Relaxed surfaces of CdS2 (Pbca)

Miller indices refer to the conventional cell with roughly a = 6.3 Å, b = 6.4 Å, c = 12.6 Å. A slab's termination, or an adsorbate's site, needn't be the most stable one. Unless it was free, the lattice is the bulk crystal's, which may come from another functional.

A (001) slab (8 Cd and 16 S atoms), relaxed in r2SCAN+rVV10:
24
Lattice="6.3108 0 0 0 6.3423 0 0 0 25.0717" pbc="T T F"
S 2.568 1.906 7.071
S 0.588 5.077 7.071
Cd 0.169 1.225 7.947
Cd 2.986 4.396 7.947
S 3.778 0.652 8.236
S 5.688 3.823 8.236
S 0.635 0.572 10.426
S 2.52 3.743 10.426
Cd 3.256 1.19 10.822
Cd 6.21 4.361 10.822
S 5.727 1.819 11.559
S 3.739 4.99 11.559
S 2.572 1.352 13.513
S 0.583 4.524 13.513
Cd 0.101 1.982 14.249
Cd 3.054 5.153 14.249
S 3.79 2.599 14.646
S 5.676 5.77 14.646
S 0.623 2.519 16.836
S 2.533 5.691 16.836
Cd 3.324 1.946 17.124
Cd 6.142 5.117 17.124
S 5.723 1.265 18.001
S 3.743 4.436 18.001

A (001) slab (8 Cd and 16 S atoms), relaxed in r2SCAN+rVV10:
24
Lattice="6.3108 0 0 0 6.3423 0 0 0 25.0852" pbc="T T F"
S 0.605 0.6 7.085
S 2.551 3.772 7.085
Cd 3.041 1.334 7.904
Cd 0.114 4.505 7.904
S 5.697 1.879 8.212
S 3.77 5.051 8.212
S 2.518 1.284 10.455
S 0.637 4.455 10.455
Cd 6.251 1.881 10.88
Cd 3.215 5.052 10.88
S 3.74 2.535 11.58
S 5.726 5.706 11.58
S 0.585 2.535 13.505
S 2.571 5.706 13.505
Cd 3.095 1.881 14.205
Cd 0.06 5.052 14.205
S 5.674 1.284 14.63
S 3.792 4.455 14.63
S 2.541 1.879 16.874
S 0.614 5.051 16.874
Cd 6.197 1.334 17.181
Cd 3.27 4.505 17.181
S 3.76 0.6 18.001
S 5.706 3.772 18.001

A (010) slab (16 Cd and 32 S atoms), relaxed in r2SCAN+rVV10:
48
Lattice="6.3108 0 0 0 12.7117 0 0 0 25.8555" pbc="T T F"
S 2.538 8.568 7.139
S 5.694 10.499 7.139
S 3.733 0.986 7.707
S 0.578 5.37 7.707
Cd 0.053 8.038 7.967
Cd 3.208 11.03 7.967
S 3.767 7.399 8.362
S 0.612 11.669 8.362
Cd 6.116 1.54 8.64
Cd 2.961 4.816 8.64
S 2.48 2.131 8.947
S 5.636 4.225 8.947
S 0.662 8.523 10.449
S 3.818 10.545 10.449
Cd 3.269 7.99 10.965
Cd 0.113 11.078 10.965
S 5.648 0.97 11.144
S 2.493 5.386 11.144
Cd 3.072 1.628 11.536
Cd 6.227 4.728 11.536
S 5.746 7.385 11.681
S 2.59 11.683 11.681
S 0.551 2.214 12.288
S 3.706 4.142 12.288
S 2.605 8.569 13.567
S 5.76 10.498 13.567
S 3.721 1.029 14.175
S 0.565 5.327 14.175
Cd 0.084 7.984 14.319
Cd 3.239 11.084 14.319
S 3.818 7.326 14.712
S 0.663 11.742 14.712
Cd 6.198 1.634 14.89
Cd 3.042 4.722 14.89
S 2.493 2.167 15.406
S 5.649 4.189 15.406
S 0.675 8.487 16.909
S 3.83 10.581 16.909
Cd 3.35 7.896 17.215
Cd 0.195 11.172 17.215
S 5.699 1.043 17.493
S 2.544 5.313 17.493
Cd 3.102 1.682 17.889
Cd 6.258 4.674 17.889
S 5.733 7.342 18.148
S 2.578 11.726 18.148
S 0.617 2.213 18.717
S 3.773 4.143 18.717

A (100) slab (16 Cd and 32 S atoms), relaxed in r2SCAN+rVV10:
48
Lattice="6.3423 0 0 0 12.7117 0 0 0 25.0742" pbc="T T F"
S 1.826 0.927 7.11
S 3.749 4.076 7.079
S 1.345 7.283 7.11
S 5.765 10.432 7.079
Cd 4.247 1.634 7.938
Cd 5.267 7.99 7.938
Cd 1.365 4.738 7.97
Cd 1.806 11.094 7.97
S 5.018 5.284 8.227
S 4.495 11.64 8.227
S 0.577 2.127 8.291
S 2.594 8.483 8.291
S 3.738 2.234 10.426
S 1.879 5.376 10.42
S 5.776 8.59 10.426
S 1.292 11.732 10.42
Cd 4.502 4.799 10.815
Cd 5.011 11.155 10.815
Cd 1.156 1.688 10.911
Cd 2.015 8.043 10.911
S 4.968 1.031 11.589
S 0.626 4.219 11.612
S 4.545 7.387 11.589
S 2.545 10.575 11.612
S 1.797 1.031 13.485
S 3.797 4.219 13.463
S 1.374 7.387 13.485
S 5.717 10.575 13.463
Cd 4.327 1.688 14.163
Cd 5.187 8.043 14.163
Cd 1.331 4.799 14.259
Cd 1.84 11.155 14.259
S 0.567 2.234 14.648
S 2.605 8.59 14.648
S 5.05 5.376 14.654
S 4.463 11.732 14.654
S 3.748 2.127 16.784
S 1.847 5.284 16.847
S 5.766 8.483 16.784
S 1.324 11.64 16.847
Cd 1.076 1.634 17.136
Cd 4.536 4.738 17.104
Cd 2.096 7.99 17.136
Cd 4.977 11.094 17.104
S 4.997 0.927 17.964
S 0.578 4.076 17.996
S 4.516 7.283 17.964
S 2.593 10.432 17.996

A (011) slab (16 Cd and 32 S atoms), relaxed in r2SCAN+rVV10:
48
Lattice="6.3108 0 0 0 14.2061 0 0 0 24.9618" pbc="T T F"
S 1.273 7.769 6.816
S 3.762 5.569 7.261
S 5.968 13.037 7.779
S 2.982 7.43 7.875
Cd 6.078 6.256 7.994
Cd 3.561 13.045 7.998
S 5.742 2.604 8.18
S 2.537 10.822 8.402
Cd 3.313 3.482 8.772
S 0.672 4.069 8.997
S 2.56 0.866 9.162
Cd 0.052 11.055 9.325
Cd 6.21 0.534 9.755
S 3.803 10.454 10.033
S 5.672 7.129 10.462
Cd 3.106 7.931 10.605
S 3.748 0.377 10.823
S 0.575 8.785 10.828
S 3.785 4.011 11.257
S 0.649 12.59 11.38
Cd 0.054 4.7 11.603
S 2.546 5.596 11.78
S 0.578 2.132 11.998
Cd 3.211 12.167 12.025
Cd 3.1 1.991 12.937
S 5.733 12.026 12.964
S 3.764 8.562 13.182
Cd 6.256 9.458 13.359
S 5.661 1.567 13.582
S 2.526 10.146 13.705
S 5.736 5.373 14.134
S 2.563 13.781 14.139
Cd 3.204 6.227 14.357
S 0.639 7.028 14.5
S 2.508 3.704 14.929
Cd 0.101 13.624 15.207
Cd 6.259 3.103 15.636
S 3.751 13.291 15.8
S 5.638 10.089 15.965
Cd 2.998 10.676 16.19
S 3.774 3.335 16.56
S 0.569 11.554 16.781
Cd 2.75 1.112 16.964
Cd 0.233 7.902 16.968
S 3.329 6.728 17.087
S 0.342 1.121 17.182
S 2.549 8.589 17.701
S 5.038 6.388 18.145
